Relaxed structures from a DFT study of these cases:
- (cyclopentadienyl)tris(dimethylamido)zirconium adsorbed on amorphous HfO2 with 6.7 OH per nm²
- the reaction O-H* + ZrCp(NMe2)3 → O-Zr(C5H5)(NMe2)2* + HNMe2 (ZrCp(NMe2)3 = (cyclopentadienyl)tris(dimethylamido)zirconium) on amorphous HfO2 with 6.7 OH per nm²
- the reaction ZrCp(NMe2)3 → Zr(C5H5)(NMe2)2* + NMe2* (ZrCp(NMe2)3 = (cyclopentadienyl)tris(dimethylamido)zirconium) on amorphous HfO2 with 6.7 OH per nm²

They can include metastable forms and reference structures, such as a clean host or a free molecule. Learned potentials proposed many of the starting structures, and made any amorphous part.

A slab (C11H37Hf28N3O63Zr), relaxed in r2SCAN+rVV10 with the first 49 atoms held:
143
Lattice="11.0452 0 0 -0.3012 10.8186 0 0 0 35" pbc="T T F"
H 3.936 6.808 6
O 4.146 7.474 6.655
H 0.503 1.544 7.021
H 2.618 3.776 7.006
O 1.034 0.885 7.479
O 1.971 3.436 7.627
H 6.892 8.544 7.691
O 1.544 9.102 7.87
O 9.528 8.735 8.066
Hf 3.057 7.979 8.209
H 4.377 10.627 8.22
O 2.018 6.307 8.3
O 4.565 9.685 8.312
O 6.901 8.256 8.61
Hf -0.088 9.996 8.558
O 10.165 4.413 8.75
Hf 2.333 1.742 8.914
O 4.261 1.958 8.916
Hf 1.026 4.792 8.981
H 6.879 6.044 8.958
O 9.872 0.572 9.287
O 6.962 5.309 9.578
O 7.57 2.533 9.751
Hf 8.725 8.243 9.782
O 1.72 0.124 9.932
Hf 5.617 9.168 10.042
O 1.548 3.061 10.13
Hf 8.717 4.309 10.109
O 3.958 7.954 10.117
Hf 5.618 2.347 10.356
O 9.403 6.454 10.39
O 10.53 9.066 10.431
O 5.564 0.263 10.567
Hf 8.797 1.012 10.78
O 7.66 9.826 10.836
O 0.983 5.385 10.872
O 5.046 4.194 10.951
O 6.887 7.56 10.973
O 9.74 2.813 11.216
Hf 6.206 5.764 11.69
O 1.466 8.172 11.661
Hf 0.732 10.249 11.7
Hf -0.152 6.857 11.828
Hf 0.517 3.438 11.92
O 7.726 4.499 11.956
O 4.279 2.08 12.061
O 6.846 1.814 12.203
Hf 3.387 7.977 12.179
O 5.192 9.052 12.168
O 9.969 0.185 12.259
O 1.005 1.496 12.361
O 4.177 6.14 12.353
O 10.281 5.05 12.603
O 2.782 10.189 12.577
Hf 5.159 0.31 12.651
Hf 4.037 3.949 12.798
O 9.413 8.109 12.821
Hf 7.38 8.685 12.756
O 2.058 4.092 13.14
O 6.78 6.878 13.455
O 6.709 10.463 13.486
Hf 7.437 3.171 13.593
O 5.789 4.365 13.606
O 0.435 9.913 13.732
O 0.423 6.851 13.933
Hf 10.756 1.069 13.994
O -0.053 3.157 14.179
O 8.831 1.772 14.315
O 3.009 8.096 14.264
O 4.475 0.067 14.563
O 3.828 2.743 14.592
Hf 10.273 5.15 14.592
Hf 2.249 10.087 14.747
Hf 10.155 8.62 14.762
O 8.299 4.729 14.852
O 7.888 8.731 14.899
O 6.467 1.915 14.984
H 5.573 5.192 15.008
O 1.514 1.222 15.089
Hf 1.89 3.327 15.052
Hf 7.832 0.193 15.155
O 3.216 5.16 15.297
Hf 7.506 6.656 15.371
Hf 1.936 6.815 15.412
O 9.563 10.528 15.383
O 9.542 6.844 15.626
Hf 4.716 1.578 15.927
O 0.781 4.973 15.858
O 5.754 5.633 15.889
O 0.983 8.641 15.868
O 3.33 0.044 16.688
O 6.446 0.146 16.731
O 2.93 3.026 16.952
H 6.346 3.383 17.058
Hf 4.154 4.956 17.112
O 5.412 3.187 17.196
H 5.925 10.135 17.169
H 2.608 0.252 17.289
O 2.918 6.716 17.261
O 7.263 7.229 17.337
H 2.449 2.794 17.752
H 8.038 7.606 17.76
H 3.061 7.265 18.077
H 4.028 9.548 18.103
H 6.151 6.433 18.162
H 1.464 4.888 18.312
O 5.356 5.932 18.5
H 5.415 8.532 18.536
C 4.538 9.049 18.933
H 1.903 9.15 19.023
C 1.879 4.538 19.262
N 3.351 4.619 19.257
H 3.669 2.501 19.442
H 1.53 3.506 19.421
N 3.641 8.101 19.585
H 4.882 9.829 19.632
H 5.066 3.507 19.769
C 3.981 3.456 19.896
H 7.593 5.63 19.933
C 2.386 8.751 19.928
H 1.429 5.148 20.048
H 7.116 8.257 20.1
Zr 4.435 6.344 20.406
H 1.701 8.038 20.388
H 2.531 9.592 20.624
C 7.052 6.126 20.724
C 6.787 7.507 20.802
H 3.766 3.376 20.969
H 2.151 4.052 21.799
C 6.421 5.496 21.819
N 2.903 6.026 21.827
H 6.436 4.438 22.043
C 6.014 7.741 21.965
H 5.666 8.704 22.31
C 2.123 4.955 22.402
H 3.373 8.027 22.354
H 1.064 5.237 22.516
C 5.793 6.5 22.597
C 2.777 7.18 22.703
H 1.734 7.525 22.749
H 2.488 4.696 23.41
H 5.242 6.336 23.509
H 3.091 6.956 23.736

A slab (C11H37Hf28N3O63Zr), relaxed in r2SCAN+rVV10 with the first 49 atoms held:
143
Lattice="11.0452 0 0 -0.3012 10.8186 0 0 0 35" pbc="T T F"
H 3.936 6.808 6
O 4.146 7.474 6.655
H 0.503 1.544 7.021
H 2.618 3.776 7.006
O 1.034 0.885 7.479
O 1.971 3.436 7.627
H 6.892 8.544 7.691
O 1.544 9.102 7.87
O 9.528 8.735 8.066
Hf 3.057 7.979 8.209
H 4.377 10.627 8.22
O 2.018 6.307 8.3
O 4.565 9.685 8.312
O 6.901 8.256 8.61
Hf -0.088 9.996 8.558
O 10.165 4.413 8.75
Hf 2.333 1.742 8.914
O 4.261 1.958 8.916
Hf 1.026 4.792 8.981
H 6.879 6.044 8.958
O 9.872 0.572 9.287
O 6.962 5.309 9.578
O 7.57 2.533 9.751
Hf 8.725 8.243 9.782
O 1.72 0.124 9.932
Hf 5.617 9.168 10.042
O 1.548 3.061 10.13
Hf 8.717 4.309 10.109
O 3.958 7.954 10.117
Hf 5.618 2.347 10.356
O 9.403 6.454 10.39
O 10.53 9.066 10.431
O 5.564 0.263 10.567
Hf 8.797 1.012 10.78
O 7.66 9.826 10.836
O 0.983 5.385 10.872
O 5.046 4.194 10.951
O 6.887 7.56 10.973
O 9.74 2.813 11.216
Hf 6.206 5.764 11.69
O 1.466 8.172 11.661
Hf 0.732 10.249 11.7
Hf -0.152 6.857 11.828
Hf 0.517 3.438 11.92
O 7.726 4.499 11.956
O 4.279 2.08 12.061
O 6.846 1.814 12.203
Hf 3.387 7.977 12.179
O 5.192 9.052 12.168
O 9.968 0.185 12.262
O 1.006 1.496 12.361
O 4.176 6.139 12.353
Hf 5.149 0.308 12.649
O 10.28 5.046 12.601
O 2.785 10.186 12.576
Hf 4.036 3.946 12.797
O 9.412 8.112 12.812
Hf 7.38 8.697 12.752
O 2.059 4.101 13.149
O 6.779 6.887 13.454
O 6.695 10.469 13.493
Hf 7.435 3.168 13.594
O 5.79 4.369 13.601
O 0.437 9.913 13.735
O 0.41 6.851 13.926
Hf 10.76 1.067 13.997
O -0.05 3.15 14.18
O 8.83 1.769 14.309
O 3.007 8.092 14.262
O 4.461 0.096 14.561
O 3.835 2.76 14.598
Hf 10.261 5.141 14.59
Hf 10.148 8.623 14.756
Hf 2.25 10.088 14.76
O 8.293 4.72 14.852
O 7.899 8.747 14.881
O 6.469 1.931 15.003
H 5.602 5.139 15.02
O 1.53 1.215 15.092
Hf 1.895 3.326 15.063
Hf 7.83 0.198 15.158
O 3.215 5.171 15.342
Hf 7.494 6.666 15.358
Hf 1.915 6.807 15.389
O 9.565 10.532 15.389
O 9.526 6.844 15.611
O 0.773 4.971 15.847
Hf 4.714 1.582 15.943
O 5.777 5.594 15.898
O 0.981 8.632 15.868
O 6.44 0.157 16.734
O 3.086 10.803 16.709
O 2.941 3.018 16.949
H 6.348 3.407 17.023
Hf 4.169 4.965 17.141
O 5.426 3.206 17.22
H 5.899 10.159 17.187
O 2.838 6.709 17.28
O 7.163 7.366 17.258
H 2.72 0.109 17.39
H 7.79 7.962 17.672
H 2.502 2.753 17.763
H 2.897 7.389 17.956
H 6.031 6.676 18.051
H 4.81 8.44 18.331
O 5.27 6.138 18.423
H 1.39 4.264 18.833
N 3.463 4.498 19.311
C 4.857 8.961 19.288
H 5.812 9.518 19.327
H 4.06 9.722 19.303
H 1.84 5.877 19.37
H 2.897 2.434 19.476
C 2.044 4.819 19.528
H 7.893 5.934 19.489
H 4.639 2.75 19.576
H 6.827 3.495 19.718
C 3.661 3.147 19.843
C 7.408 5.539 20.369
N 4.724 8.047 20.4
C 6.831 4.255 20.485
H 1.74 4.564 20.548
Zr 4.87 5.959 20.524
H 3.549 3.13 20.936
H 2.34 7.533 21.199
C 7.174 6.237 21.574
C 4.784 8.808 21.637
H 5.724 9.378 21.712
H 3.963 9.538 21.699
C 6.243 4.155 21.765
H 7.473 7.252 21.79
H 1.324 6.305 21.981
C 2.282 6.844 22.043
N 3.418 5.94 22.059
H 5.733 3.29 22.16
C 6.448 5.383 22.438
H 4.711 8.151 22.505
H 2.244 7.444 22.966
H 2.339 4.478 23.149
C 3.274 5.061 23.2
H 4.096 4.351 23.275
H 6.11 5.629 23.433
H 3.231 5.629 24.144

A slab (C11H37Hf28N3O63Zr), relaxed in r2SCAN+rVV10 with the first 49 atoms held:
143
Lattice="11.0452 0 0 -0.3012 10.8186 0 0 0 35" pbc="T T F"
H 3.936 6.808 6
O 4.146 7.474 6.655
H 0.503 1.544 7.021
H 2.618 3.776 7.006
O 1.034 0.885 7.479
O 1.971 3.436 7.627
H 6.892 8.544 7.691
O 1.544 9.102 7.87
O 9.528 8.735 8.066
Hf 3.057 7.979 8.209
H 4.377 10.627 8.22
O 2.018 6.307 8.3
O 4.565 9.685 8.312
O 6.901 8.256 8.61
Hf -0.088 9.996 8.558
O 10.165 4.413 8.75
Hf 2.333 1.742 8.914
O 4.261 1.958 8.916
Hf 1.026 4.792 8.981
H 6.879 6.044 8.958
O 9.872 0.572 9.287
O 6.962 5.309 9.578
O 7.57 2.533 9.751
Hf 8.725 8.243 9.782
O 1.72 0.124 9.932
Hf 5.617 9.168 10.042
O 1.548 3.061 10.13
Hf 8.717 4.309 10.109
O 3.958 7.954 10.117
Hf 5.618 2.347 10.356
O 9.403 6.454 10.39
O 10.53 9.066 10.431
O 5.564 0.263 10.567
Hf 8.797 1.012 10.78
O 7.66 9.826 10.836
O 0.983 5.385 10.872
O 5.046 4.194 10.951
O 6.887 7.56 10.973
O 9.74 2.813 11.216
Hf 6.206 5.764 11.69
O 1.466 8.172 11.661
Hf 0.732 10.249 11.7
Hf -0.152 6.857 11.828
Hf 0.517 3.438 11.92
O 7.726 4.499 11.956
O 4.279 2.08 12.061
O 6.846 1.814 12.203
Hf 3.387 7.977 12.179
O 5.192 9.052 12.168
O 9.965 0.164 12.258
O 0.986 1.483 12.344
O 4.174 6.113 12.333
O 2.794 10.179 12.546
Hf 5.151 0.298 12.633
O 10.301 5.04 12.601
Hf 7.386 8.704 12.74
Hf 4.032 3.994 12.787
O 9.409 8.089 12.793
O 2.085 3.905 13.162
O 6.729 6.895 13.462
O 6.695 10.465 13.484
Hf 7.492 3.132 13.594
O 5.789 4.259 13.606
O 0.453 9.905 13.731
O 0.388 6.874 13.928
Hf 10.793 1.065 13.993
O 8.865 1.729 14.242
O -0.067 3.158 14.233
O 3.016 8.113 14.242
O 4.44 0.129 14.528
Hf 10.234 5.153 14.587
O 8.283 4.723 14.771
Hf 10.161 8.595 14.755
O 7.948 8.768 14.829
Hf 2.252 10.085 14.761
H 5.821 4.855 14.927
O 3.225 5.217 15.038
Hf 7.916 0.142 15.135
O 1.572 1.227 15.075
O 6.578 1.881 15.096
O 3.902 2.852 15.19
Hf 1.869 3.327 15.153
Hf 7.419 6.707 15.357
Hf 1.937 6.802 15.382
O 9.63 10.521 15.393
O 9.459 6.841 15.644
O 0.763 5.052 15.824
O 5.912 5.292 15.851
O 0.997 8.624 15.867
Hf 4.918 1.358 16.059
O 3.104 10.718 16.713
O 6.214 10.679 16.676
Hf 4.21 4.693 16.822
O 6.595 7.672 16.914
H 6.098 9.738 16.917
H 7.636 3.695 16.954
O 2.386 3.568 17.237
O 2.943 6.458 17.196
H 2.77 0.017 17.424
H 6.012 7.156 17.493
O 5.062 2.83 17.554
C 8.44 3.35 17.587
H 1.688 4.129 17.598
H 7.981 1.178 17.821
C 8.638 2.015 18.022
H 9.629 5.196 17.98
H 3.166 6.948 17.991
C 9.481 4.137 18.134
H 5.519 2.772 18.436
O 4.958 5.582 18.477
H 8.081 6.465 18.734
C 9.797 1.981 18.836
C 10.313 3.295 18.907
H 5.72 5.257 18.975
H 10.203 1.107 19.322
H 5.15 0.612 19.41
H 0.139 3.607 19.464
H 6.885 0.502 19.729
C 7.823 6.556 19.787
H 6.944 7.212 19.844
C 5.955 0.955 20.08
N 6.048 2.409 20.112
H 3.945 2.669 20.088
Zr 7.977 3.269 20.068
H 8.648 7.064 20.307
N 7.543 5.264 20.381
C 4.827 2.974 20.671
H 4.859 4.063 20.662
H 5.741 0.548 21.079
H 10.887 2.394 21.372
H 4.667 2.635 21.706
C 7.057 5.444 21.743
N 8.826 2.476 21.791
H 6.114 6.007 21.753
C 10.184 2.141 22.163
H 6.86 4.485 22.233
H 10.288 1.066 22.381
H 7.784 5.986 22.365
H 6.884 2.307 22.612
C 7.929 2.133 22.882
H 10.493 2.681 23.07
H 8.021 1.07 23.152
H 8.147 2.718 23.788

A slab (C11H37Hf28N3O63Zr), relaxed in r2SCAN+rVV10 with the first 49 atoms held:
143
Lattice="11.0452 0 0 -0.3012 10.8186 0 0 0 35" pbc="T T F"
H 3.936 6.808 6
O 4.146 7.474 6.655
H 0.503 1.544 7.021
H 2.618 3.776 7.006
O 1.034 0.885 7.479
O 1.971 3.436 7.627
H 6.892 8.544 7.691
O 1.544 9.102 7.87
O 9.528 8.735 8.066
Hf 3.057 7.979 8.209
H 4.377 10.627 8.22
O 2.018 6.307 8.3
O 4.565 9.685 8.312
O 6.901 8.256 8.61
Hf -0.088 9.996 8.558
O 10.165 4.413 8.75
Hf 2.333 1.742 8.914
O 4.261 1.958 8.916
Hf 1.026 4.792 8.981
H 6.879 6.044 8.958
O 9.872 0.572 9.287
O 6.962 5.309 9.578
O 7.57 2.533 9.751
Hf 8.725 8.243 9.782
O 1.72 0.124 9.932
Hf 5.617 9.168 10.042
O 1.548 3.061 10.13
Hf 8.717 4.309 10.109
O 3.958 7.954 10.117
Hf 5.618 2.347 10.356
O 9.403 6.454 10.39
O 10.53 9.066 10.431
O 5.564 0.263 10.567
Hf 8.797 1.012 10.78
O 7.66 9.826 10.836
O 0.983 5.385 10.872
O 5.046 4.194 10.951
O 6.887 7.56 10.973
O 9.74 2.813 11.216
Hf 6.206 5.764 11.69
O 1.466 8.172 11.661
Hf 0.732 10.249 11.7
Hf -0.152 6.857 11.828
Hf 0.517 3.438 11.92
O 7.726 4.499 11.956
O 4.279 2.08 12.061
O 6.846 1.814 12.203
Hf 3.387 7.977 12.179
O 5.192 9.052 12.168
O 9.979 0.17 12.247
O 4.179 6.125 12.348
O 1.004 1.492 12.354
Hf 5.164 0.301 12.632
O 10.289 5.045 12.6
O 2.786 10.187 12.557
Hf 4.041 3.956 12.819
O 9.408 8.104 12.797
Hf 7.381 8.698 12.751
O 2.073 3.998 13.148
O 6.749 6.898 13.477
O 6.701 10.467 13.494
Hf 7.491 3.154 13.59
O 5.81 4.315 13.603
O 0.447 9.915 13.733
O 0.387 6.878 13.924
Hf 10.779 1.068 13.978
O 8.855 1.736 14.24
O -0.058 3.161 14.203
O 3.004 8.119 14.247
O 4.462 0.084 14.53
Hf 10.238 5.153 14.585
Hf 10.147 8.61 14.749
O 8.295 4.716 14.809
Hf 2.251 10.089 14.754
O 3.879 2.805 14.853
H 5.803 4.899 14.928
O 7.942 8.771 14.852
O 1.532 1.237 15.103
O 6.548 1.907 15.057
Hf 1.878 3.337 15.109
O 3.225 5.239 15.109
Hf 7.889 0.169 15.153
Hf 7.449 6.711 15.389
Hf 1.911 6.824 15.376
O 9.615 10.534 15.392
O 9.489 6.846 15.637
O 0.778 5.034 15.821
O 5.89 5.346 15.855
O 0.988 8.64 15.868
Hf 4.845 1.444 15.969
H 10.704 2.026 16.666
O 3.081 10.804 16.701
O 6.148 10.785 16.668
Hf 4.206 4.846 16.866
O 6.734 7.62 17.02
H 5.987 9.874 16.966
O 2.629 3.395 17.135
O 2.957 6.599 17.19
H 2.721 0.165 17.376
C 9.942 2.357 17.358
O 5.238 2.999 17.425
H 6.192 3.118 17.537
H 10.363 4.53 17.588
H 6.157 7.137 17.629
H 0.081 10.809 17.617
H 8.908 0.444 17.865
H 2.053 3.369 17.931
C 9.771 3.668 17.863
C 8.989 1.516 17.98
H 3.118 7.125 17.977
H 10.47 9.443 18.522
O 4.897 5.704 18.567
H 1.153 9.758 18.558
C 0.17 10.254 18.552
C 8.707 3.638 18.794
C 8.222 2.311 18.867
H 5.526 5.212 19.101
H 2.131 5.291 19.234
H 8.344 4.482 19.365
H 7.419 1.957 19.498
H 0.39 5.251 19.541
N 0.307 0.286 19.716
H 3.482 3.245 19.71
Zr 10.669 2.226 19.788
N 1.36 3.393 19.802
C 1.351 4.848 19.866
H 2.637 1.779 20.241
C 2.63 2.869 20.296
H 1.536 5.202 20.891
H 1.27 9.943 20.95
C 0.244 10.34 20.93
H 10.609 9.477 21
H 2.8 3.164 21.342
H 8.666 0.899 21.46
N 10.063 2.45 21.74
H 0.406 0.142 21.816
C 8.938 1.662 22.198
H 8.046 2.277 22.391
H 0.284 3.995 22.365
C 10.472 3.424 22.725
H 9.665 4.134 22.965
H 9.18 1.13 23.13
H 10.763 2.938 23.668

A slab (C11H37Hf28N3O63Zr), relaxed in r2SCAN+rVV10 with the first 49 atoms held:
143
Lattice="11.0452 0 0 -0.3012 10.8186 0 0 0 35" pbc="T T F"
H 3.936 6.808 6
O 4.146 7.474 6.655
H 0.503 1.544 7.021
H 2.618 3.776 7.006
O 1.034 0.885 7.479
O 1.971 3.436 7.627
H 6.892 8.544 7.691
O 1.544 9.102 7.87
O 9.528 8.735 8.066
Hf 3.057 7.979 8.209
H 4.377 10.627 8.22
O 2.018 6.307 8.3
O 4.565 9.685 8.312
O 6.901 8.256 8.61
Hf -0.088 9.996 8.558
O 10.165 4.413 8.75
Hf 2.333 1.742 8.914
O 4.261 1.958 8.916
Hf 1.026 4.792 8.981
H 6.879 6.044 8.958
O 9.872 0.572 9.287
O 6.962 5.309 9.578
O 7.57 2.533 9.751
Hf 8.725 8.243 9.782
O 1.72 0.124 9.932
Hf 5.617 9.168 10.042
O 1.548 3.061 10.13
Hf 8.717 4.309 10.109
O 3.958 7.954 10.117
Hf 5.618 2.347 10.356
O 9.403 6.454 10.39
O 10.53 9.066 10.431
O 5.564 0.263 10.567
Hf 8.797 1.012 10.78
O 7.66 9.826 10.836
O 0.983 5.385 10.872
O 5.046 4.194 10.951
O 6.887 7.56 10.973
O 9.74 2.813 11.216
Hf 6.206 5.764 11.69
O 1.466 8.172 11.661
Hf 0.732 10.249 11.7
Hf -0.152 6.857 11.828
Hf 0.517 3.438 11.92
O 7.726 4.499 11.956
O 4.279 2.08 12.061
O 6.846 1.814 12.203
Hf 3.387 7.977 12.179
O 5.192 9.052 12.168
O 9.947 0.153 12.266
O 0.972 1.465 12.337
O 4.181 6.118 12.321
Hf 5.15 0.303 12.635
O 10.296 5.035 12.588
O 2.799 10.178 12.558
Hf 7.387 8.701 12.741
Hf 4.031 4.017 12.793
O 9.405 8.091 12.792
O 2.09 3.828 13.13
O 6.74 6.887 13.46
O 6.691 10.46 13.492
Hf 7.497 3.131 13.598
O 5.796 4.251 13.615
O 0.457 9.902 13.729
O 0.386 6.874 13.918
Hf 10.777 1.049 13.982
O -0.083 3.148 14.207
O 8.857 1.718 14.265
O 3.044 8.117 14.257
O 4.449 0.138 14.546
Hf 10.251 5.17 14.572
O 8.299 4.713 14.797
Hf 10.181 8.582 14.751
O 7.943 8.756 14.838
Hf 2.261 10.06 14.754
H 5.836 4.872 14.916
O 3.238 5.187 14.862
Hf 7.911 0.127 15.143
O 1.554 1.218 15.076
O 6.573 1.882 15.102
Hf 1.846 3.28 15.109
O 3.9 2.86 15.214
Hf 7.45 6.696 15.354
Hf 1.996 6.785 15.441
O 9.627 10.511 15.394
O 9.479 6.838 15.639
O 0.779 5.03 15.798
O 5.894 5.336 15.834
O 1.01 8.616 15.858
Hf 4.925 1.365 16.071
Hf 4.114 4.74 16.676
O 3.085 10.74 16.722
O 6.237 10.715 16.72
O 6.712 7.612 16.998
H 6.131 9.785 16.989
O 3.011 6.368 17.121
O 2.342 3.572 17.188
H 2.708 0.1 17.38
H 1.659 4.187 17.486
H 6.033 7.097 17.456
O 4.991 2.847 17.59
H 6.039 5.056 18.351
H 5.189 2.909 18.529
O 5.175 5.474 18.45
H 3.945 9.286 18.483
H 3.586 7.006 18.615
H 5.449 8.485 18.97
H 1.796 8.269 19.059
H 7.611 6.845 19.218
C 4.428 8.71 19.281
H 3.054 2.994 19.46
N 3.687 7.46 19.547
C 2.291 7.777 19.903
H 2.841 4.662 19.956
H 7.8 4.292 20.063
H 1.753 6.862 20.144
C 7.378 6.473 20.207
H 4.463 9.322 20.186
C 3.182 3.671 20.313
H 4.894 1.671 20.457
C 7.465 5.137 20.649
Zr 4.958 5.732 20.679
N 4.556 3.729 20.778
H 2.258 8.433 20.771
H 2.481 3.386 21.11
C 5.037 2.448 21.225
C 6.877 7.251 21.282
H 6.697 8.316 21.259
H 6.1 2.496 21.459
C 7.033 5.091 22
H 4.503 2.1 22.123
H 4.038 8.259 22.12
N 3.699 6.187 22.297
C 6.686 6.398 22.394
H 6.979 4.213 22.626
C 3.629 7.53 22.824
H 3.341 4.226 22.964
H 2.596 7.834 23.053
C 3.265 5.255 23.314
H 6.314 6.69 23.364
H 2.222 5.439 23.614
H 4.201 7.631 23.764
H 3.875 5.339 24.232

A slab (C11H37Hf28N3O63Zr), relaxed in r2SCAN+rVV10 with the first 49 atoms held:
143
Lattice="11.0452 0 0 -0.3012 10.8186 0 0 0 35" pbc="T T F"
H 3.936 6.808 6
O 4.146 7.474 6.655
H 0.503 1.544 7.021
H 2.618 3.776 7.006
O 1.034 0.885 7.479
O 1.971 3.436 7.627
H 6.892 8.544 7.691
O 1.544 9.102 7.87
O 9.528 8.735 8.066
Hf 3.057 7.979 8.209
H 4.377 10.627 8.22
O 2.018 6.307 8.3
O 4.565 9.685 8.312
O 6.901 8.256 8.61
Hf -0.088 9.996 8.558
O 10.165 4.413 8.75
Hf 2.333 1.742 8.914
O 4.261 1.958 8.916
Hf 1.026 4.792 8.981
H 6.879 6.044 8.958
O 9.872 0.572 9.287
O 6.962 5.309 9.578
O 7.57 2.533 9.751
Hf 8.725 8.243 9.782
O 1.72 0.124 9.932
Hf 5.617 9.168 10.042
O 1.548 3.061 10.13
Hf 8.717 4.309 10.109
O 3.958 7.954 10.117
Hf 5.618 2.347 10.356
O 9.403 6.454 10.39
O 10.53 9.066 10.431
O 5.564 0.263 10.567
Hf 8.797 1.012 10.78
O 7.66 9.826 10.836
O 0.983 5.385 10.872
O 5.046 4.194 10.951
O 6.887 7.56 10.973
O 9.74 2.813 11.216
Hf 6.206 5.764 11.69
O 1.466 8.172 11.661
Hf 0.732 10.249 11.7
Hf -0.152 6.857 11.828
Hf 0.517 3.438 11.92
O 7.726 4.499 11.956
O 4.279 2.08 12.061
O 6.846 1.814 12.203
Hf 3.387 7.977 12.179
O 5.192 9.052 12.168
O 9.955 0.167 12.265
O 0.977 1.478 12.341
O 4.169 6.111 12.328
O 2.798 10.181 12.549
Hf 5.148 0.3 12.637
O 10.3 5.035 12.591
Hf 7.381 8.692 12.745
Hf 4.017 4.006 12.764
O 9.405 8.088 12.793
O 2.082 3.862 13.169
O 6.728 6.882 13.465
O 6.69 10.457 13.483
Hf 7.478 3.125 13.609
O 5.767 4.231 13.606
O 0.454 9.905 13.729
O 0.394 6.872 13.914
Hf 10.792 1.065 13.993
O 3.018 8.112 14.238
O 8.861 1.729 14.278
O -0.073 3.157 14.251
O 4.434 0.156 14.536
Hf 10.234 5.154 14.574
O 8.289 4.702 14.789
Hf 10.162 8.59 14.75
O 7.934 8.754 14.838
Hf 2.253 10.09 14.763
H 5.787 4.874 14.904
O 3.198 5.187 15.012
Hf 7.908 0.122 15.135
O 1.57 1.224 15.078
O 6.561 1.857 15.09
Hf 1.861 3.344 15.188
O 3.89 2.85 15.322
Hf 7.423 6.689 15.379
Hf 1.943 6.801 15.377
O 9.624 10.51 15.378
O 9.467 6.835 15.628
O 0.748 5.066 15.827
O 5.877 5.319 15.821
O 0.993 8.62 15.862
Hf 4.933 1.335 16.101
O 3.127 10.672 16.715
O 6.269 10.709 16.731
Hf 4.21 4.674 16.813
H 8.898 2.668 16.867
O 6.695 7.603 17.001
H 6.17 9.785 17.029
O 3.048 6.511 17.131
H 0.521 0.607 17.337
O 2.376 3.615 17.264
H 8.997 5.271 17.418
H 2.54 10.697 17.477
O 5.115 2.826 17.607
H 6.118 7.083 17.583
C 8.581 3.123 17.796
H 1.698 4.106 17.76
H 9.885 0.695 17.853
H 3.277 6.99 17.931
C 8.617 4.502 18.073
C 10.908 0.62 18.217
H 5.861 2.892 18.216
H 10.274 6.498 18.396
H 0.947 6.868 18.41
O 4.954 5.541 18.484
H 10.711 10.462 18.717
H 2.288 1.63 18.825
C 8.063 2.46 18.938
H 7.925 1.394 19.049
H 5.663 5.127 18.985
C 0.119 6.485 19.02
N 0.185 1.706 19.115
C 8.121 4.709 19.383
N 0.407 5.16 19.541
C 1.537 1.537 19.623
Zr 10.289 3.432 19.74
H 2.514 5.452 19.721
H -0.028 7.205 19.842
C 7.765 3.445 19.917
H 8.044 5.664 19.884
H 1.649 0.553 20.105
C 1.631 5.221 20.334
H 1.778 2.29 20.379
H 1.823 4.277 20.847
H 7.365 3.259 20.903
H 1.555 6 21.108
H 10.555 1.066 21.788
N 10.404 3.154 21.781
H 10.197 5.215 22.135
C 10.372 1.89 22.48
C 10.167 4.265 22.678
H 9.401 1.714 22.971
H 9.189 4.192 23.18
H 0.094 1.85 23.269
H -0.113 4.313 23.468
